Relaxed surfaces of ScTlS2 (P63/mmc)

Miller indices refer to the conventional cell with roughly a = 3.8 Å, c = 15.1 Å. A slab's termination, or an adsorbate's site, needn't be the most stable one. Unless it was free, the lattice is the bulk crystal's, which may come from another functional.

A (11-20) slab (24 S, 12 Sc and 12 Tl atoms), relaxed in r2SCAN+rVV10:
48
Lattice="6.5148 0 0 0 14.8849 0 0 0 24.3032" pbc="T T F"
Tl 2.663 3.721 7.07
Tl 3.851 11.164 7.07
S 4.523 1.373 7.38
S 4.523 6.069 7.38
S 1.992 8.816 7.38
S 1.992 13.512 7.38
Sc 0 0 7.83
Sc 0 7.442 7.83
Sc 3.257 0 9.181
Tl 5.501 3.721 9.217
Sc 3.257 7.442 9.181
Tl 1.013 11.164 9.217
S 1.149 1.483 9.371
S 1.149 5.96 9.371
S 5.366 8.925 9.371
S 5.366 13.402 9.371
S 4.349 1.397 11.175
S 4.349 6.046 11.175
S 2.166 8.839 11.175
S 2.166 13.488 11.175
Sc 0 0 11.326
Tl 2.241 3.721 11.316
Sc 0 7.442 11.326
Tl 4.274 11.164 11.316
Sc 3.257 0 12.977
Tl 5.498 3.721 12.987
Sc 3.257 7.442 12.977
Tl 1.017 11.164 12.987
S 1.092 1.397 13.129
S 1.092 6.046 13.129
S 5.423 8.839 13.129
S 5.423 13.488 13.129
S 4.406 1.483 14.933
S 4.406 5.96 14.933
S 2.108 8.925 14.933
S 2.108 13.402 14.933
Sc 0 0 15.122
Tl 2.244 3.721 15.086
Sc 0 7.442 15.122
Tl 4.271 11.164 15.086
Sc 3.257 0 16.473
Sc 3.257 7.442 16.473
S 1.266 1.373 16.923
S 1.266 6.069 16.923
S 5.249 8.816 16.923
S 5.249 13.512 16.923
Tl 5.921 3.721 17.233
Tl 0.594 11.164 17.233

A (11-20) slab (36 S, 18 Sc and 18 Tl atoms), relaxed in r2SCAN+rVV10 with the first 24 atoms held:
72
Lattice="6.5148 0 0 0 14.8849 0 0 0 29.9452" pbc="T T F"
Sc 3.257 0 13.092
S 1.086 1.418 13.092
Tl 5.429 3.721 13.092
S 1.086 6.024 13.092
Sc 3.257 7.442 13.092
S 5.429 8.861 13.092
Tl 1.086 11.164 13.092
S 5.429 13.466 13.092
Sc 0 0 14.973
S 4.343 1.418 14.973
Tl 2.172 3.721 14.973
S 4.343 6.024 14.973
Sc 0 7.442 14.973
S 2.172 8.861 14.973
Tl 4.343 11.164 14.973
S 2.172 13.466 14.973
Sc 3.257 0 16.853
S 1.086 1.418 16.853
Tl 5.429 3.721 16.853
S 1.086 6.024 16.853
Sc 3.257 7.442 16.853
S 5.429 8.861 16.853
Tl 1.086 11.164 16.853
S 5.429 13.466 16.853
Tl 2.685 3.721 7.053
Tl 3.83 11.164 7.053
S 4.519 1.372 7.391
S 4.519 6.071 7.391
S 1.995 8.814 7.391
S 1.995 13.513 7.391
Sc 0 0 7.818
Sc 0 7.442 7.818
Sc 3.257 0 9.212
Tl 5.486 3.721 9.246
Sc 3.257 7.442 9.212
Tl 1.028 11.164 9.246
S 1.146 1.483 9.364
S 1.146 5.96 9.364
S 5.369 8.925 9.364
S 5.369 13.402 9.364
S 4.348 1.39 11.205
S 4.348 6.052 11.205
S 2.167 8.833 11.205
S 2.167 13.494 11.205
Sc 0 0 11.287
Tl 2.258 3.721 11.251
Sc 0 7.442 11.287
Tl 4.256 11.164 11.251
Sc 0 0 18.658
S 4.348 1.39 18.74
Tl 2.258 3.721 18.694
S 4.348 6.052 18.74
Sc 0 7.442 18.658
S 2.167 8.833 18.74
Tl 4.256 11.164 18.694
S 2.167 13.494 18.74
S 1.146 1.483 20.582
S 1.146 5.96 20.582
S 5.369 8.925 20.582
S 5.369 13.402 20.582
Sc 3.257 0 20.733
Tl 5.486 3.721 20.699
Sc 3.257 7.442 20.733
Tl 1.028 11.164 20.699
Sc 0 0 22.127
Sc 0 7.442 22.127
S 4.519 1.372 22.554
S 4.519 6.071 22.554
S 1.995 8.814 22.554
S 1.995 13.513 22.554
Tl 2.685 3.721 22.892
Tl 3.83 11.164 22.892
